Relaxed structures from a DFT study of W on Nb's site in Nb (Im-3m)

They can include metastable forms and reference structures, such as a clean host or a free molecule. Learned potentials proposed many of the starting structures, and made any amorphous part.

A periodic cell (Nb215W), relaxed in r2SCAN:
216
Lattice="-9.9131 9.9131 9.9131 9.9131 -9.9131 9.9131 9.9131 9.9131 -9.9131" pbc="T T T"
Nb 8.284 8.284 -8.284
Nb 6.612 6.612 -6.612
Nb 9.913 6.612 -6.612
Nb 6.612 9.913 -6.612
Nb 4.957 4.957 -4.957
Nb 8.26 4.958 -4.958
Nb 11.566 4.958 -4.958
Nb 4.958 8.26 -4.958
Nb 8.262 8.262 -4.963
Nb 4.958 11.566 -4.958
Nb 3.302 3.302 -3.302
Nb 6.607 3.304 -3.304
Nb 9.913 3.305 -3.305
Nb 13.22 3.304 -3.304
Nb 3.304 6.607 -3.304
Nb 6.609 6.609 -3.307
Nb 9.913 6.611 -3.308
Nb 3.305 9.913 -3.305
Nb 6.611 9.913 -3.308
Nb 3.304 13.22 -3.304
Nb 4.95 1.651 -1.651
Nb 8.261 1.653 -1.653
Nb 11.565 1.653 -1.653
Nb 14.876 1.651 -1.651
Nb 1.651 4.95 -1.651
Nb 4.955 4.955 -1.653
Nb 8.26 4.957 -1.653
Nb 11.566 4.957 -1.653
Nb 1.653 8.261 -1.653
Nb 4.957 8.26 -1.653
Nb 8.26 8.26 -1.652
Nb 1.653 11.565 -1.653
Nb 4.957 11.566 -1.653
Nb 1.651 14.876 -1.651
Nb 1.629 1.629 -1.629
W 0 0 0
Nb 3.3 0 0
Nb 6.608 0 0
Nb 9.913 0 0
Nb 13.218 0 0
Nb 16.526 0 0
Nb 0 3.3 0
Nb 3.302 3.302 0
Nb 6.605 3.303 0
Nb 9.913 3.304 0
Nb 13.221 3.303 0
Nb 0 6.608 0
Nb 3.303 6.605 0
Nb 6.608 6.608 0
Nb 9.913 6.609 0
Nb 0 9.913 0
Nb 3.304 9.913 0
Nb 6.609 9.913 0
Nb 0 13.218 0
Nb 3.303 13.221 0
Nb 0 16.526 0
Nb 1.629 -1.629 1.629
Nb -1.629 1.629 1.629
Nb 1.629 1.629 1.629
Nb 4.95 -1.651 1.651
Nb 8.261 -1.653 1.653
Nb 11.565 -1.653 1.653
Nb 14.876 -1.651 1.651
Nb 4.95 1.651 1.651
Nb 8.261 1.653 1.653
Nb 11.565 1.653 1.653
Nb 14.876 1.651 1.651
Nb -1.651 4.95 1.651
Nb 1.651 4.95 1.651
Nb 4.955 4.955 1.653
Nb 8.26 4.957 1.653
Nb 11.566 4.957 1.653
Nb -1.653 8.261 1.653
Nb 1.653 8.261 1.653
Nb 4.957 8.26 1.653
Nb 8.26 8.26 1.652
Nb -1.653 11.565 1.653
Nb 1.653 11.565 1.653
Nb 4.957 11.566 1.653
Nb -1.651 14.876 1.651
Nb 1.651 14.876 1.651
Nb 3.302 -3.302 3.302
Nb 6.607 -3.304 3.304
Nb 9.913 -3.305 3.305
Nb 13.22 -3.304 3.304
Nb 0 0 3.3
Nb 3.302 0 3.302
Nb 6.605 0 3.303
Nb 9.913 0 3.304
Nb 13.221 0 3.303
Nb -3.302 3.302 3.302
Nb 0 3.302 3.302
Nb 3.302 3.302 3.302
Nb 6.607 3.304 3.304
Nb 9.913 3.305 3.305
Nb 13.22 3.304 3.304
Nb -3.304 6.607 3.304
Nb 0 6.605 3.303
Nb 3.304 6.607 3.304
Nb 6.609 6.609 3.307
Nb 9.913 6.611 3.308
Nb -3.305 9.913 3.305
Nb 0 9.913 3.304
Nb 3.305 9.913 3.305
Nb 6.611 9.913 3.308
Nb -3.304 13.22 3.304
Nb 0 13.221 3.303
Nb 3.304 13.22 3.304
Nb 1.651 -1.651 4.95
Nb -1.651 1.651 4.95
Nb 1.651 1.651 4.95
Nb 4.957 -4.957 4.957
Nb 8.26 -4.958 4.958
Nb 11.566 -4.958 4.958
Nb 4.955 -1.653 4.955
Nb 8.26 -1.653 4.957
Nb 11.566 -1.653 4.957
Nb 4.955 1.653 4.955
Nb 8.26 1.653 4.957
Nb 11.566 1.653 4.957
Nb -4.957 4.957 4.957
Nb -1.653 4.955 4.955
Nb 1.653 4.955 4.955
Nb 4.957 4.957 4.957
Nb 8.26 4.958 4.958
Nb 11.566 4.958 4.958
Nb -4.958 8.26 4.958
Nb -1.653 8.26 4.957
Nb 1.653 8.26 4.957
Nb 4.958 8.26 4.958
Nb 8.262 8.262 4.963
Nb -4.958 11.566 4.958
Nb -1.653 11.566 4.957
Nb 1.653 11.566 4.957
Nb 4.958 11.566 4.958
Nb 6.612 -6.612 6.612
Nb 9.913 -6.612 6.612
Nb 3.304 -3.304 6.607
Nb 6.609 -3.307 6.609
Nb 9.913 -3.308 6.611
Nb 0 0 6.608
Nb 3.303 0 6.605
Nb 6.608 0 6.608
Nb 9.913 0 6.609
Nb -3.304 3.304 6.607
Nb 0 3.303 6.605
Nb 3.304 3.304 6.607
Nb 6.609 3.307 6.609
Nb 9.913 3.308 6.611
Nb -6.612 6.612 6.612
Nb -3.307 6.609 6.609
Nb 0 6.608 6.608
Nb 3.307 6.609 6.609
Nb 6.612 6.612 6.612
Nb 9.913 6.612 6.612
Nb -6.612 9.913 6.612
Nb -3.308 9.913 6.611
Nb 0 9.913 6.609
Nb 3.308 9.913 6.611
Nb 6.612 9.913 6.612
Nb 8.284 -8.284 8.284
Nb 4.958 -4.958 8.26
Nb 8.262 -4.963 8.262
Nb 1.653 -1.653 8.261
Nb 4.957 -1.653 8.26
Nb 8.26 -1.652 8.26
Nb -1.653 1.653 8.261
Nb 1.653 1.653 8.261
Nb 4.957 1.653 8.26
Nb 8.26 1.652 8.26
Nb -4.958 4.958 8.26
Nb -1.653 4.957 8.26
Nb 1.653 4.957 8.26
Nb 4.958 4.958 8.26
Nb 8.262 4.963 8.262
Nb -8.284 8.284 8.284
Nb -4.963 8.262 8.262
Nb -1.652 8.26 8.26
Nb 1.652 8.26 8.26
Nb 4.963 8.262 8.262
Nb 8.284 8.284 8.284
Nb 6.612 -6.612 9.913
Nb 3.305 -3.305 9.913
Nb 6.611 -3.308 9.913
Nb 0 0 9.913
Nb 3.304 0 9.913
Nb 6.609 0 9.913
Nb -3.305 3.305 9.913
Nb 0 3.304 9.913
Nb 3.305 3.305 9.913
Nb 6.611 3.308 9.913
Nb -6.612 6.612 9.913
Nb -3.308 6.611 9.913
Nb 0 6.609 9.913
Nb 3.308 6.611 9.913
Nb 6.612 6.612 9.913
Nb 4.958 -4.958 11.566
Nb 1.653 -1.653 11.565
Nb 4.957 -1.653 11.566
Nb -1.653 1.653 11.565
Nb 1.653 1.653 11.565
Nb 4.957 1.653 11.566
Nb -4.958 4.958 11.566
Nb -1.653 4.957 11.566
Nb 1.653 4.957 11.566
Nb 4.958 4.958 11.566
Nb 3.304 -3.304 13.22
Nb 0 0 13.218
Nb 3.303 0 13.221
Nb -3.304 3.304 13.22
Nb 0 3.303 13.221
Nb 3.304 3.304 13.22
Nb 1.651 -1.651 14.876
Nb -1.651 1.651 14.876
Nb 1.651 1.651 14.876
Nb 0 0 16.526
